Relaxed crystal structures

Cs4SnTe4 (P-43n), relaxed in r2SCAN+rVV10:
{"group": "P-43n", "cell": {"a": 15.364}, "sites": [["Cs", "8e", 0.3515, 0.3515, 0.3515], ["Cs", "24i", 0.3516, 0.1333, 0.0906], ["Sn", "2a", 0, 0, 0], ["Sn", "6c", 0.25, 0.5, 0], ["Te", "8e", 0.1032, 0.1032, 0.1032], ["Te", "24i", 0.0999, 0.3475, 0.3874]]}

Tl2SnSiTe4 (P21/c), relaxed in r2SCAN+rVV10:
{"group": "P2_1/c", "cell": {"a": 11.231, "b": 9.953, "c": 9.803, "beta": 93.15}, "sites": [["Tl", "4e", 0.5559, 0.1904, 0.0696], ["Tl", "4e", 0.2682, 0.1232, 0.5799], ["Sn", "4e", 0.9385, 0.1798, 0.1153], ["Si", "4e", 0.2418, 0.9687, 0.1965], ["Te", "4e", 0.2383, 0.7147, 0.1713], ["Te", "4e", 0.2137, 0.0658, 0.9597], ["Te", "4e", 0.0687, 0.0262, 0.3373], ["Te", "4e", 0.431, 0.0336, 0.322]]}

Rb2SnSiTe4 (P21/c), relaxed in r2SCAN+rVV10:
{"group": "P2_1/c", "cell": {"a": 11.69, "b": 10.178, "c": 10.111, "beta": 96.21}, "sites": [["Rb", "4e", 0.5608, 0.2008, 0.025], ["Rb", "4e", 0.2697, 0.1314, 0.6375], ["Sn", "4e", 0.9489, 0.1835, 0.1177], ["Si", "4e", 0.2318, 0.9666, 0.2029], ["Te", "4e", 0.2189, 0.7195, 0.1796], ["Te", "4e", 0.1831, 0.059, 0.9707], ["Te", "4e", 0.0776, 0.0372, 0.3419], ["Te", "4e", 0.4274, 0.0389, 0.2954]]}

Rb2BaSnTe4 (P21/c), relaxed in r2SCAN+rVV10:
{"group": "P2_1/c", "cell": {"a": 12.864, "b": 10.364, "c": 10.062, "beta": 94.7}, "sites": [["Rb", "4e", 0.572, 0.1989, 0.0273], ["Rb", "4e", 0.3023, 0.1176, 0.6218], ["Ba", "4e", 0.9583, 0.212, 0.077], ["Sn", "4e", 0.2388, 0.9834, 0.2071], ["Te", "4e", 0.228, 0.7178, 0.1874], ["Te", "4e", 0.1878, 0.0853, 0.9576], ["Te", "4e", 0.0766, 0.042, 0.3593], ["Te", "4e", 0.4361, 0.0554, 0.2988]]}

Rb2BaSnTe4 (P21/c), relaxed in r2SCANh:
{"group": "P2_1/c", "cell": {"a": 12.991, "b": 10.48, "c": 10.209, "beta": 94.54}, "sites": [["Rb", "4e", 0.5733, 0.2028, 0.0319], ["Rb", "4e", 0.2998, 0.1149, 0.6219], ["Ba", "4e", 0.9569, 0.2113, 0.0794], ["Sn", "4e", 0.2375, 0.9841, 0.2075], ["Te", "4e", 0.2271, 0.7219, 0.1855], ["Te", "4e", 0.1863, 0.0846, 0.9627], ["Te", "4e", 0.0776, 0.041, 0.3585], ["Te", "4e", 0.4322, 0.0558, 0.2983]]}

Cs2SnSiTe4 (P21/c), relaxed in r2SCAN+rVV10:
{"group": "P2_1/c", "cell": {"a": 11.673, "b": 10.513, "c": 10.429, "beta": 95.75}, "sites": [["Cs", "4e", 0.5481, 0.1963, 0.0211], ["Cs", "4e", 0.2548, 0.1309, 0.6378], ["Sn", "4e", 0.9459, 0.1792, 0.1163], ["Si", "4e", 0.228, 0.9619, 0.2068], ["Te", "4e", 0.2186, 0.7225, 0.1865], ["Te", "4e", 0.1891, 0.0474, 0.9785], ["Te", "4e", 0.0675, 0.0357, 0.3321], ["Te", "4e", 0.4193, 0.0331, 0.3055]]}

CsRbSnSiTe4 (P21/c), relaxed in r2SCAN+rVV10:
{"group": "P2_1/c", "cell": {"a": 11.545, "b": 10.412, "c": 10.367, "beta": 95.24}, "sites": [["Rb", "4e", 0.5551, 0.2032, 0.0238], ["Cs", "4e", 0.2585, 0.131, 0.6367], ["Sn", "4e", 0.9458, 0.1816, 0.1132], ["Si", "4e", 0.2317, 0.966, 0.2055], ["Te", "4e", 0.2247, 0.7243, 0.1902], ["Te", "4e", 0.1904, 0.0482, 0.9755], ["Te", "4e", 0.0688, 0.0409, 0.3319], ["Te", "4e", 0.4266, 0.0402, 0.2963]]}

Cs2SnGeTe4 (P21/c), relaxed in r2SCAN+rVV10:
{"group": "P2_1/c", "cell": {"a": 11.751, "b": 10.565, "c": 10.44, "beta": 95.87}, "sites": [["Cs", "4e", 0.5523, 0.1943, 0.0226], ["Cs", "4e", 0.2582, 0.135, 0.6359], ["Sn", "4e", 0.9456, 0.1779, 0.12], ["Ge", "4e", 0.2272, 0.9614, 0.2068], ["Te", "4e", 0.2165, 0.7165, 0.1817], ["Te", "4e", 0.1845, 0.0501, 0.9727], ["Te", "4e", 0.0636, 0.035, 0.3368], ["Te", "4e", 0.4237, 0.0327, 0.3074]]}

CsBaGaSnTe4 (P21/c), relaxed in r2SCAN+rVV10:
{"group": "P2_1/c", "cell": {"a": 11.675, "b": 10.274, "c": 10.446, "beta": 90.93}, "sites": [["Ba", "4e", 0.543, 0.224, 0.055], ["Cs", "4e", 0.2087, 0.1331, 0.6175], ["Sn", "4e", 0.9065, 0.1617, 0.1042], ["Ga", "4e", 0.2426, 0.9821, 0.2018], ["Te", "4e", 0.2527, 0.726, 0.1936], ["Te", "4e", 0.2664, 0.0481, 0.9604], ["Te", "4e", 0.0541, 0.0559, 0.3058], ["Te", "4e", 0.4298, 0.0535, 0.321]]}

Cs2SnGeTe4 (P21/c), relaxed in r2SCAN+rVV10:
{"group": "P2_1/c", "cell": {"a": 11.402, "b": 10.748, "c": 11.077, "beta": 100.83}, "sites": [["Cs", "4e", 0.548, 0.2126, 0.0168], ["Cs", "4e", 0.2258, 0.1656, 0.6595], ["Ge", "4e", 0.9348, 0.1609, 0.1544], ["Sn", "4e", 0.2378, 0.9455, 0.1987], ["Te", "4e", 0.209, 0.6906, 0.1741], ["Te", "4e", 0.1768, 0.0433, 0.9622], ["Te", "4e", 0.0785, 0.0342, 0.3379], ["Te", "4e", 0.4665, 0.0188, 0.28]]}

Cs2SnGeTe4 (C2), relaxed in r2SCAN+rVV10:
{"group": "C2", "cell": {"a": 12.036, "b": 9.066, "c": 7.593, "beta": 131.07}, "sites": [["Cs", "2b", 0, 0.475, 0.5], ["Cs", "2a", 0, 0.5142, 0], ["Sn", "2b", 0, 0.0468, 0.5], ["Ge", "2a", 0, 0.0108, 0], ["Te", "4c", 0.1845, 0.1744, 0.367], ["Te", "4c", 0.8578, 0.8494, 0.0905]]}
